Relaxed structures: amorphous SiO2/HfO2 with an oxide layer of 75% Sn and 25% Tl

Each slab has the added oxide between SiO2 below and HfO2 above. Learned potentials melted, quenched and relaxed it. DFT then relaxed only its middle, for up to 12 steps.

A slab (Hf24O109Si24Sn6Tl2), relaxed in r2SCAN:
165
Lattice="10.5 0 0 0 10.5 0 0 0 29" pbc="T T F"
O 7.251 0.693 5.112
O 0.292 7.362 5.143
O 4.544 0.043 5.196
O 9.718 9.804 5.228
O 3.735 7.748 5.337
O 1.915 9.595 5.268
O 5.562 2.706 5.586
O 0.119 4.393 5.56
Si 5.759 1.071 5.749
Si 0.486 8.895 5.712
Si 3.477 9.357 5.718
Si 8.717 0.44 5.844
O 9.642 1.796 5.842
O 4.323 5.068 5.842
Si 0.344 5.976 6.039
Si 3.5 6.407 6.299
Si 5.507 4.121 6.458
O 1.92 6.02 6.517
Si 10.071 3.192 6.555
O 6.832 5.11 6.589
O 9.479 6.137 6.969
O 5.866 0.78 7.345
O 8.721 3.647 7.319
O 0.529 8.757 7.346
O 3.595 9.379 7.346
O 8.28 10.356 7.315
Si 8.234 5.179 7.456
O 4.152 6.838 7.726
O 6.113 8.684 7.732
O 0.654 3.058 7.771
O 5.189 3.599 7.966
Si 6.819 10.139 7.998
Si 4.563 8.34 8.15
O 0.574 0.648 8.342
Si 0.458 9.596 8.719
O 8.061 6.178 8.82
Si 0.499 2.091 9.046
O 9.572 8.783 9.289
O 9.485 2.035 9.599
Si 5.465 3.549 9.551
O 6.764 10.405 9.605
Si 8.696 7.456 9.737
O 4.197 8.568 9.693
O 6.968 2.957 9.818
O 1.575 9.145 9.805
O 1.652 2.382 10.103
O 4.297 2.698 10.229
O 5.439 5.032 10.228
O 7.364 8.072 10.447
Si 8.452 2.903 10.462
Si 3.016 9.334 10.509
O 3.31 0.395 10.593
O 9.146 4.346 10.597
Si 3.026 1.96 10.907
O 9.501 6.794 10.999
Si 6.883 9.515 10.97
Si 8.904 5.477 11.724
Si 5.722 5.439 11.765
O 5.585 9.285 11.903
O 8.454 2.348 11.962
O 7.306 5.598 12.039
O 3.091 8.688 12.018
O 7.865 10.316 11.982
O 4.88 6.738 12.164
O 2.821 2.23 12.455
Si 4.57 8.251 12.633
O 5.159 4.235 12.72
Si 7.712 1.202 12.812
O 6.165 1.723 12.959
O 9.611 5.138 13.142
Si 5.756 3.106 13.721
Tl 2.354 4.311 13.754
Tl 2.308 0.357 13.958
O 8.421 1.092 14.23
O 4.64 8.4 14.223
O 7.047 3.72 14.486
O 4.589 2.698 14.784
Sn 8.567 5.029 14.813
O 7.585 6.744 14.859
O 2.469 6.975 15.469
Sn 7.772 8.359 15.94
O 10.077 5.791 16.035
O 9.828 8.694 16.001
Sn 8.084 1.702 16.069
Sn 4.117 7.905 16.114
O 9.02 3.592 16.193
O 7.139 10.299 16.333
Hf 0.816 7.306 16.402
O 3.128 9.561 16.53
O 9.798 0.952 16.632
Sn 4.532 2.755 16.744
O 2.881 3.891 16.692
O 5.955 8.099 16.822
O 6.554 2.613 17.105
Hf 9.83 4.622 17.84
Hf 9.904 9.956 17.829
O 3.958 6.65 17.978
O 8.219 8.445 17.96
O 1.083 8.591 17.982
O 4.168 1.287 18.061
O 1.041 6.077 18.105
O 8.113 5.813 18.158
O 4.805 3.986 18.405
Hf 6.506 9.685 18.404
O 1.06 0.605 18.49
Sn 2.792 4.817 18.471
Hf 2.753 9.952 18.455
O 8.211 0.361 18.635
O 0.768 3.536 18.626
Hf 6.731 4.398 18.805
O 4.599 9.227 18.754
O 8.53 3.364 18.852
Hf 8.226 7.203 19.701
Hf 4.485 7.485 19.809
O 9.827 8.469 19.843
Hf 1.196 2.028 19.874
Hf 4.543 2.134 19.939
O 2.892 3.241 19.854
Hf 0.967 7.346 19.852
O 6.495 8.239 19.858
Hf 7.996 1.778 19.958
O 2.667 8.449 19.959
O 6.202 0.559 20.13
O 6.363 3.02 20.2
O 6.321 5.797 20.169
O 2.834 5.936 20.198
O 9.865 5.901 20.202
O 2.91 0.746 20.261
O 9.878 1.3 20.401
O 1.083 4.153 21.863
O 4.582 4.151 21.86
O 8.079 4.154 21.863
O 1.084 9.404 21.86
O 4.581 9.4 21.861
O 8.079 9.403 21.858
O 1.083 1.43 22.055
O 4.581 1.427 22.056
O 8.081 1.429 22.055
O 1.081 6.678 22.054
O 4.581 6.675 22.055
O 8.081 6.678 22.055
Hf 2.831 0.313 22.346
Hf 6.331 0.313 22.346
Hf 9.831 0.316 22.342
Hf 2.83 5.562 22.344
Hf 6.33 5.562 22.346
Hf 9.83 5.564 22.346
Hf 1.083 2.898 23.446
Hf 4.582 2.897 23.444
Hf 8.082 2.898 23.446
Hf 1.082 8.148 23.442
Hf 4.582 8.146 23.445
Hf 8.082 8.149 23.442
O 2.832 4.189 23.817
O 6.329 4.189 23.818
O 9.831 4.192 23.819
O 2.831 9.439 23.818
O 6.332 9.439 23.817
O 9.83 9.441 23.812
O 2.831 1.748 23.873
O 6.332 1.748 23.872
O 9.831 1.75 23.87
O 2.83 6.998 23.869
O 6.331 6.998 23.871
O 9.831 7.001 23.87

A slab (Hf24O109Si24Sn6Tl2), relaxed in r2SCAN:
165
Lattice="10.5 0 0 0 10.5 0 0 0 29" pbc="T T F"
O 6.674 5.241 5.08
O 9.338 4.465 5.22
O 5.724 2.921 5.324
O 8.583 6.984 5.309
O 5.652 0.36 5.453
O 3.814 4.537 5.535
O 7.84 9.416 5.548
O 0.932 2.723 5.596
O 0.122 8.522 5.551
Si 8.158 5.497 5.709
O 5.369 8.294 5.7
O 1.144 0.239 5.794
Si 5.435 4.437 5.778
O 3.397 1.702 5.887
O 3.029 6.829 5.916
Si 9.041 8.372 5.965
Si 5.002 1.686 6.07
Si 6.322 9.556 6.114
Si 0.051 3.935 6.174
Si 1.845 1.586 6.297
O 1.177 5.092 6.396
O 2.973 9.179 6.441
Si 1.333 9.261 6.398
Si 2.759 5.348 6.497
Si 4.019 7.942 6.532
O 5.596 4.886 7.341
O 8.157 5.403 7.337
O 5.412 1.902 7.615
O 9.838 3.473 7.569
O 8.956 8.503 7.587
O 6.14 9.698 7.731
O 1.737 1.59 7.916
O 4.577 7.365 7.968
O 0.969 8.95 7.955
O 3.217 5.222 8.08
Si 8.679 4.283 8.387
Si 4.744 5.787 8.394
O 9.903 0.354 8.649
Si 9.995 9.21 8.6
O 7.448 3.324 8.845
Si 6.293 2.174 8.995
Si 0.735 1.156 9.193
Si 5.699 9.932 9.273
O 4.176 10.436 9.48
O 6.686 0.711 9.586
O 9.33 5.058 9.647
O 5.242 5.878 9.893
O 9.792 8.528 10.005
O 1.66 0.168 10.071
O 0.161 2.272 10.254
O 5.673 2.946 10.317
O 7.539 6.935 10.329
O 5.772 8.641 10.258
Si 5.984 7.113 10.714
Si 3.139 0.07 10.754
Tl 3.032 3.45 10.894
Si 8.606 5.859 10.857
Si 6.722 3.432 11.532
O 7.694 4.757 11.598
Si 9.784 8.344 11.604
O 3.427 1.34 11.672
O 3.214 9.211 11.655
O 7.838 2.294 11.806
O 9.646 6.684 11.787
Sn 9.83 2.341 12.091
O 2.213 6.853 12.138
O 5.522 6.688 12.218
O 0.671 8.92 12.152
O 8.619 9.187 12.289
O 0.673 3.721 12.617
O 5.543 3.898 12.555
Si 2.142 8.418 12.572
Sn 1.704 5.319 13.222
Si 5.195 5.38 13.161
O 9.691 1.144 13.625
O 3.663 5.206 13.702
O 2.345 8.756 14.153
Sn 8.781 9.834 14.18
Tl 3.994 1.095 14.341
O 6.968 9.001 14.407
O 6.121 5.527 14.485
O 0.613 5.861 14.681
O 10.303 8.743 14.792
O 1.262 0.514 15.089
Si 1.23 9.374 15.237
O 9.068 3.284 15.314
Sn 6.574 7.497 15.531
O 3.73 3.312 15.832
Hf 10.34 1.75 15.944
Hf 9.867 4.918 15.871
O 8.79 0.257 15.982
O 8.269 6.458 16.046
Sn 4.809 4.923 16.117
O 4.876 6.884 16.263
O 0.857 3.613 16.494
O 1.571 9.056 16.788
O 6.359 4.552 17.438
O 6.924 8.507 17.369
O 1.354 1.337 17.61
Hf 2.701 3.083 17.694
O 4.164 8.942 17.698
O 3.902 1.398 17.787
O 6.796 1.53 17.826
O 9.338 1.779 17.795
O 3.672 4.908 17.846
O 9.241 4.996 17.883
O 9.337 8.536 17.992
Sn 2.715 10.214 18.013
Hf 7.998 10.292 17.99
Hf 8.13 6.891 18.088
Hf 7.762 3.237 18.256
O 1.14 6.656 19.048
O 1.242 3.359 19.237
O 6.475 6.647 19.161
Hf 5.222 8.423 19.22
Hf 5.298 1.426 19.331
Hf 0.126 1.507 19.343
Hf 5.078 5.021 19.325
Hf 0.129 5.002 19.442
Hf 0.218 8.356 19.396
O 1.243 10.101 19.437
O 6.472 10.106 19.369
O 3.92 3.17 19.698
O 6.449 3.279 19.692
O 9.172 10.467 19.709
O 9.202 3.256 19.829
O 9.213 6.734 19.848
O 3.948 10.289 19.846
O 4.058 6.755 19.858
O 5.106 1.492 21.448
O 5.101 4.995 21.443
O 10.352 5.009 21.449
O 10.358 1.5 21.452
O 5.108 8.491 21.451
O 10.36 8.515 21.46
O 2.577 1.499 21.645
O 7.827 1.499 21.648
O 2.571 4.998 21.636
O 7.824 5.005 21.643
O 2.578 8.501 21.648
O 7.83 8.503 21.655
Hf 3.688 3.249 21.925
Hf 8.937 3.254 21.929
Hf 3.691 6.748 21.926
Hf 8.942 6.753 21.939
Hf 3.693 10.249 21.931
Hf 8.946 10.254 21.943
Hf 1.104 1.502 23.037
Hf 6.353 1.497 23.036
Hf 1.103 5.002 23.033
Hf 6.349 4.998 23.031
Hf 1.109 8.503 23.043
Hf 6.354 8.496 23.039
O 5.052 3.248 23.402
O 10.303 3.261 23.403
O 5.056 6.741 23.405
O 10.311 6.758 23.413
O 5.057 10.245 23.409
O 10.309 10.261 23.424
O 7.494 3.25 23.454
O 2.247 3.253 23.455
O 2.253 6.748 23.454
O 7.499 6.746 23.464
O 7.499 10.25 23.466
O 2.253 10.254 23.46

A slab (Hf24O109Si24Sn6Tl2), relaxed in r2SCAN:
165
Lattice="10.5 0 0 0 10.5 0 0 0 29" pbc="T T F"
O 9.456 5.36 5.227
O 6.75 5.894 5.248
O 4.896 7.964 5.222
O 4.37 0.25 5.523
O 0.571 7.324 5.523
O 1.628 4.806 5.609
O 2.514 9.02 5.624
O 4.18 5.397 5.681
Si 5.356 6.507 5.842
Si 4.083 9.208 5.947
O 6.089 2.103 5.989
O 3.513 2.834 5.968
Si 0.357 5.767 5.962
O 0.042 10.028 5.977
Si 8.049 5.33 6.053
Si 1.043 8.726 6.183
Si 4.574 1.642 6.341
Si 3.06 4.377 6.281
O 7.927 3.803 6.562
O 8.487 1.21 6.759
Si 7.349 2.369 6.97
Si 9.803 0.37 7.181
O 8.207 6.273 7.374
O 5.62 6.753 7.424
O 4.476 9.098 7.528
O 0.142 5.611 7.583
O 1.114 8.47 7.776
O 4.504 1.344 7.946
O 0.369 1.413 7.885
O 2.906 4.525 7.905
O 9.441 9.755 8.31
Si 4.758 7.742 8.362
O 6.78 2.412 8.506
Si 9.351 6.058 8.488
O 3.315 7.041 8.528
Si 0.017 8.71 8.933
Si 3.356 5.528 9.119
Si 5.461 1.731 9.169
O 9.684 7.384 9.311
Si 0.648 1.922 9.417
O 0.082 3.418 9.572
O 8.714 5.056 9.614
O 4.829 5.257 9.688
O 5.548 7.964 9.744
O 5.69 0.414 10.108
O 2.139 1.964 10.075
O 4.642 2.78 10.075
O 10.177 1.003 10.344
O 0.735 9.118 10.28
O 2.373 5.495 10.449
O 3.293 9.731 10.426
Si 9.434 3.967 10.564
Sn 6.197 6.299 10.735
Si 3.401 2.408 11.033
O 8.442 2.763 11.084
Si 1.968 9.305 11.247
Si 4.601 10.359 11.181
Si 9.082 1.323 11.481
O 8.05 0.083 11.673
O 3.967 1.182 11.936
O 10.102 4.557 11.883
Si 2.824 5.253 11.993
O 3.131 3.639 12.065
O 2.268 8.002 12.138
O 5.096 9.325 12.327
O 1.562 10.457 12.33
O 4.141 6.13 12.577
O 9.95 1.433 12.897
O 7.469 8.112 12.935
Si 8.148 9.57 12.969
O 1.67 5.482 13.111
Si 0.06 5.276 13.25
Sn 3.903 8.039 13.219
O 9.762 9.35 13.196
Si 0.297 0.076 13.302
O 9.734 6.595 13.493
O 7.558 10.401 14.227
O 7.54 4.824 14.357
Sn 7.928 6.78 14.366
O 10.371 4.261 14.565
O 0.792 0.231 14.827
Tl 5.061 3.955 14.922
O 3.456 8.817 14.929
Tl 1.153 2.729 15.139
O 6.292 7.128 15.497
O 2.881 1.669 15.72
Sn 8.134 0.716 15.858
Sn 2.375 10.166 15.931
O 9.56 2.236 15.959
O 6.95 2.393 15.99
Hf 8.431 4.078 15.973
O 8.945 6.428 16.102
O 1.986 8.74 17.232
O 9.388 10.455 17.221
O 6.952 10.424 17.266
O 7.093 4.794 17.38
Hf 6.276 6.732 17.447
O 1.279 3.159 17.496
O 4.407 5.747 17.513
O 4.364 0.495 17.629
O 1.347 0.626 17.637
O 4.59 3.073 17.573
O 9.566 4.48 17.622
O 1.171 6.177 17.809
Hf 6.155 1.777 17.923
Sn 9.707 6.772 17.897
Hf 10.121 1.886 18.053
Hf 2.933 1.987 18.05
Hf 3.003 7.121 18.117
O 4.926 8.149 18.141
O 7.827 7.844 18.234
O 8.147 2.231 18.291
Hf 8.259 9.754 18.828
O 10.131 8.474 18.879
Hf 1.046 4.511 19.146
Hf 8.099 4.131 19.246
Hf 4.677 4.463 19.183
Hf 1.19 9.679 19.153
Hf 4.518 9.751 19.229
O 6.231 3.129 19.508
O 2.841 3.369 19.474
O 6.347 0.265 19.584
O 9.949 0.444 19.602
O 10.091 3.155 19.647
O 6.331 5.758 19.586
O 2.82 8.512 19.596
O 2.883 0.593 19.659
O 2.919 5.822 19.662
O 9.722 5.77 19.669
O 1.117 4.612 21.298
O 4.623 4.612 21.3
O 8.117 4.609 21.301
O 1.117 9.861 21.298
O 4.626 9.861 21.299
O 8.117 9.86 21.302
O 1.116 1.885 21.491
O 4.619 1.887 21.492
O 8.116 1.885 21.498
O 1.118 7.136 21.49
O 4.621 7.136 21.494
O 8.119 7.135 21.496
Hf 2.868 0.772 21.781
Hf 6.367 0.769 21.787
Hf 9.866 0.77 21.784
Hf 2.869 6.022 21.782
Hf 6.37 6.02 21.785
Hf 9.867 6.021 21.783
Hf 1.118 3.356 22.88
Hf 4.619 3.356 22.882
Hf 8.117 3.355 22.885
Hf 1.12 8.606 22.88
Hf 4.622 8.606 22.882
Hf 8.12 8.605 22.885
O 2.866 2.208 23.306
O 6.365 2.205 23.312
O 9.868 2.208 23.309
O 2.867 4.648 23.252
O 6.367 4.646 23.259
O 9.866 4.648 23.256
O 2.869 7.458 23.307
O 6.37 7.455 23.311
O 9.871 7.458 23.308
O 2.869 9.899 23.25
O 6.369 9.896 23.261
O 9.868 9.898 23.257

A slab (Hf24O109Si24Sn6Tl2), relaxed in r2SCAN:
165
Lattice="10.5 0 0 0 10.5 0 0 0 29" pbc="T T F"
O 3.771 7.743 5.125
O 9.585 5.311 5.229
O 9.933 0.17 5.403
O 9.465 2.635 5.352
O 1.26 6.575 5.402
O 5.697 9.625 5.406
O 1.648 9.165 5.503
O 7.476 1.032 5.766
Si 2.315 7.725 5.822
O 9.752 8.157 5.782
O 6.062 6.858 5.896
Si 5.131 8.196 5.912
Si 10.224 6.617 5.967
Si 9.016 1.282 6.12
O 4.958 1.707 6.103
Si 0.182 9.459 6.119
Si 6.038 0.501 6.229
Si 9.757 3.975 6.157
O 5.662 4.224 6.471
O 0.708 3.971 6.874
Si 4.71 3.021 7.04
O 3.136 3.356 7.069
Si 5.891 5.716 7.071
O 8.655 4.036 7.346
O 2.402 7.455 7.432
O 9.818 6.382 7.538
O 4.741 8.423 7.483
O 9.345 1.273 7.74
O 0.458 9.829 7.695
O 6.136 0.165 7.788
Si 1.774 3.389 7.939
O 4.539 5.926 7.962
O 7.151 5.95 8.059
Si 8.667 5.42 8.179
Si 3.788 7.325 8.239
O 1.317 1.88 8.37
Si 0.189 0.711 8.529
O 5.104 2.772 8.585
O 1.923 4.379 9.242
Si 5.943 10.471 9.434
O 9.193 5.121 9.693
O 3.737 7.587 9.788
Tl 0.5 7.564 9.872
O 4.35 10.379 9.942
O 10.259 0.484 10.031
Si 5.868 2.77 9.976
O 6.973 3.927 9.98
O 6.534 1.315 10.137
O 6.872 9.301 10.128
O 9.07 2.59 10.674
Si 8.419 4.045 10.662
O 1.155 2.583 11.031
Si 10.347 1.733 11.099
O 4.857 3.077 11.165
O 1.771 10.099 11.199
Sn 1.859 4.402 11.324
Si 3.419 10.24 11.312
O 7.789 6.829 11.42
Si 3.663 7.272 11.39
O 2.299 6.385 11.466
Sn 7.812 8.737 11.796
O 3.72 8.806 11.977
O 9.833 8.982 11.976
O 8.386 4.462 12.199
O 4.835 6.64 12.249
O 3.75 0.978 12.293
Si 0.572 9.998 12.368
O 10.313 0.948 12.522
Si 4.16 2.547 12.523
O 2.945 3.559 12.728
Si 7.974 5.91 12.748
O 0.525 4.772 12.777
O 6.858 8.581 13.491
O 6.668 5.629 13.667
O 9.09 6.66 13.679
O 1.408 9.78 13.726
O 5.06 2.656 13.836
Hf 5.219 7.371 14.12
Hf 0.575 5.743 14.475
Tl 1.295 2.241 14.643
O 1.477 7.414 14.614
O 3.747 8.591 14.682
Sn 5.845 4.168 14.802
O 4.313 5.646 14.891
Si 2.164 8.849 14.864
O 7.571 3.196 15.015
Sn 8.406 7.505 15.47
O 6.719 0.627 15.704
O 1.786 4.76 15.72
O 9.712 8.904 15.659
O 9.354 1.328 15.775
Si 7.812 1.828 15.85
O 6.515 7.045 15.783
O 9.601 5.842 15.903
O 1.87 9.666 16.268
O 5.418 4.334 16.764
Sn 3.408 5.264 16.77
Hf 10.117 10.351 16.915
O 7.558 2.138 17.459
O 4.67 9.469 17.469
O 1.183 1.219 17.61
O 4.624 1.51 17.621
O 1.288 6.798 17.633
O 8.232 7.226 17.638
Sn 6.31 0.265 17.678
O 4.563 6.622 17.735
Hf 3.027 0.213 17.753
O 8.251 10.076 17.785
Hf 10.032 5.798 17.874
Hf 6.532 5.761 17.953
O 8.284 4.689 18.161
O 3.126 3.931 18.281
O 0.353 4.149 18.39
O 10.31 9.288 18.72
Hf 1.1 2.57 19.114
Hf 4.636 2.896 19.127
Hf 4.617 8.144 19.114
Hf 7.957 2.988 19.192
Hf 1.3 7.96 19.223
Hf 8.285 8.542 19.168
O 2.795 9.376 19.154
O 6.148 4.216 19.309
O 6.394 9.391 19.264
O 2.938 1.615 19.613
O 6.38 1.643 19.647
O 9.773 1.888 19.624
O 6.419 6.942 19.592
O 9.916 6.899 19.66
O 2.985 6.936 19.771
O 1.139 2.844 21.299
O 4.645 2.843 21.293
O 8.143 2.845 21.296
O 1.144 8.095 21.309
O 4.646 8.096 21.309
O 8.147 8.098 21.31
O 1.143 0.317 21.496
O 4.644 0.316 21.495
O 8.144 0.317 21.503
O 1.145 5.569 21.497
O 4.645 5.569 21.492
O 8.144 5.572 21.497
Hf 2.894 1.433 21.779
Hf 6.393 1.432 21.781
Hf 9.893 1.435 21.785
Hf 2.895 6.686 21.79
Hf 6.394 6.687 21.789
Hf 9.895 6.688 21.791
Hf 1.143 4.098 22.883
Hf 4.644 4.096 22.877
Hf 8.142 4.096 22.881
Hf 8.144 9.349 22.895
Hf 1.143 9.351 22.892
Hf 4.643 9.351 22.892
O 2.895 2.805 23.248
O 6.392 2.803 23.25
O 2.893 0.001 23.313
O 9.895 0 23.317
O 9.89 2.804 23.256
O 2.895 5.245 23.31
O 6.391 5.244 23.31
O 9.893 5.245 23.311
O 2.894 8.057 23.263
O 6.395 8.055 23.265
O 9.896 8.057 23.266
O 6.39 10.498 23.317

A slab (Hf24O109Si24Sn6Tl2), relaxed in r2SCAN:
165
Lattice="10.5 0 0 0 10.5 0 0 0 29" pbc="T T F"
O 0.125 0.099 5.098
O 0.422 7.996 5.156
O 2.744 9.601 5.305
O 8.546 9.056 5.402
O 8.246 1.367 5.523
Si 1.164 9.407 5.564
O 7.656 3.997 5.707
O 8.871 6.288 5.666
Si 9.131 0.048 5.805
Si 9.46 7.758 5.886
O 6.388 6.367 6.242
O 4.395 0.877 6.255
O 4.925 8.612 6.32
Si 7.702 5.45 6.441
Si 7.792 2.586 6.512
Si 3.871 9.848 6.49
O 3.899 6.18 6.963
Si 5.206 7.167 7.003
O 3.931 3.467 7.066
O 6.352 2.299 7.166
O 1.158 9.436 7.176
Si 4.771 2.083 7.298
O 9.299 10.493 7.435
O 9.624 7.905 7.521
O 8.867 2.793 7.724
Si 3.706 4.853 7.898
O 7.91 5.144 8.047
Si 10.282 9.322 7.982
O 3.472 9.816 8.078
O 2.251 5.004 8.597
O 5.641 7.363 8.568
O 4.45 1.598 8.811
Si 8.786 3.986 8.835
O 4.999 4.829 8.949
Si 3.958 0.166 9.344
O 10.128 4.489 9.565
O 10.398 9.384 9.578
Si 5.224 6.278 9.701
Si 2.253 5.819 10.029
O 3.676 6.581 10.031
O 5.148 9.792 10.043
O 7.851 3.545 10.145
O 7.897 9.696 10.275
O 2.772 0.498 10.382
O 6.415 1.411 10.487
O 1.45 7.123 10.61
Si 6.498 10.326 10.757
Si 9.398 9.429 10.852
Si 0.134 4.372 11.134
O 1.735 4.667 11.068
O 6.062 6.4 11.067
Si 7.123 2.629 11.261
O 10.425 2.866 11.629
O 9.387 8.053 11.695
O 9.918 0.132 11.794
Si 2.634 0.227 11.961
O 9.86 5.443 12.101
Si 2.143 7.575 12.061
O 2.326 9.164 12.111
O 8.102 1.874 12.299
O 6.035 3.38 12.258
O 6.379 9.934 12.335
Si 10.447 1.508 12.504
O 3.419 6.714 12.526
O 4.022 0.548 12.723
O 1.546 1.16 12.676
Si 9.957 6.958 12.755
Sn 5.334 6.862 12.858
O 1.002 7.25 13.135
Si 5.189 10.174 13.418
O 6.842 7.483 13.849
Si 5.907 3.632 13.863
O 4.622 8.703 13.851
O 9.935 1.656 14.046
O 5.425 5.187 14.055
Sn 7.924 1.269 14.185
O 9.339 7.109 14.223
O 5.853 0.694 14.519
O 7.255 3.135 14.663
O 4.659 3.078 14.802
O 8.466 10.021 14.845
Tl 0.528 9.883 15.036
Hf 7.918 8.095 15.323
Tl 9.562 4.732 15.393
O 3.114 6.561 15.514
O 3.459 10.146 15.693
Hf 4.294 8.219 15.925
Sn 4.192 1.436 15.986
Hf 4.183 4.974 15.99
O 6.174 9.068 16.24
O 2.889 2.986 16.443
O 5.391 6.527 16.537
O 8.157 6.526 16.545
O 5.598 1.318 17.475
O 8.697 8.883 17.502
O 5.67 4.254 17.601
O 0.539 1.003 17.738
O 3.269 5.09 17.803
O 0.805 8.196 17.759
O 3.425 8.227 17.842
O 3.051 0.926 17.936
O 8.147 1.189 17.851
O 8.252 4.322 17.92
O 0.722 4.619 17.858
Hf 6.982 9.863 17.947
Sn 1.639 2.745 18.039
Hf 6.896 6.067 17.964
Hf 1.772 6.433 18.224
Sn 6.962 2.779 18.256
Sn 1.763 9.873 18.302
O 6.433 7.987 18.568
Hf 9.518 8.194 19.244
Hf 9.55 1.054 19.383
Hf 4.34 4.516 19.413
Hf 9.635 4.623 19.388
O 5.499 9.997 19.444
Hf 4.355 1.087 19.459
O 0.166 2.798 19.514
O 0.192 6.431 19.485
Hf 4.634 8.041 19.505
O 5.44 6.114 19.62
O 5.489 2.785 19.693
O 2.897 2.905 19.71
O 8.231 6.333 19.69
O 0.215 9.836 19.666
O 8.187 9.857 19.84
O 8.196 2.782 19.921
O 2.906 6.443 19.874
O 2.997 9.816 19.91
O 4.072 1.093 21.502
O 9.324 1.094 21.513
O 4.072 4.6 21.507
O 9.323 4.597 21.514
O 4.071 8.093 21.504
O 9.325 8.091 21.513
O 1.545 1.093 21.7
O 6.797 1.094 21.703
O 1.542 4.597 21.694
O 6.798 4.595 21.704
O 1.542 8.09 21.7
O 6.796 8.095 21.706
Hf 2.661 2.846 21.981
Hf 7.914 2.844 21.994
Hf 2.662 6.344 21.986
Hf 7.914 6.346 21.997
Hf 2.66 9.842 21.983
Hf 7.912 9.845 21.996
Hf 0.079 1.092 23.094
Hf 5.322 1.093 23.088
Hf 0.08 4.593 23.095
Hf 5.326 4.594 23.091
Hf 0.077 8.091 23.098
Hf 5.322 8.094 23.092
O 1.227 2.846 23.511
O 4.029 2.845 23.456
O 6.471 2.844 23.515
O 9.284 2.844 23.468
O 1.226 6.339 23.518
O 6.47 6.343 23.519
O 9.281 6.35 23.474
O 4.028 6.353 23.465
O 1.227 9.841 23.517
O 4.029 9.845 23.456
O 6.471 9.845 23.519
O 9.285 9.846 23.467
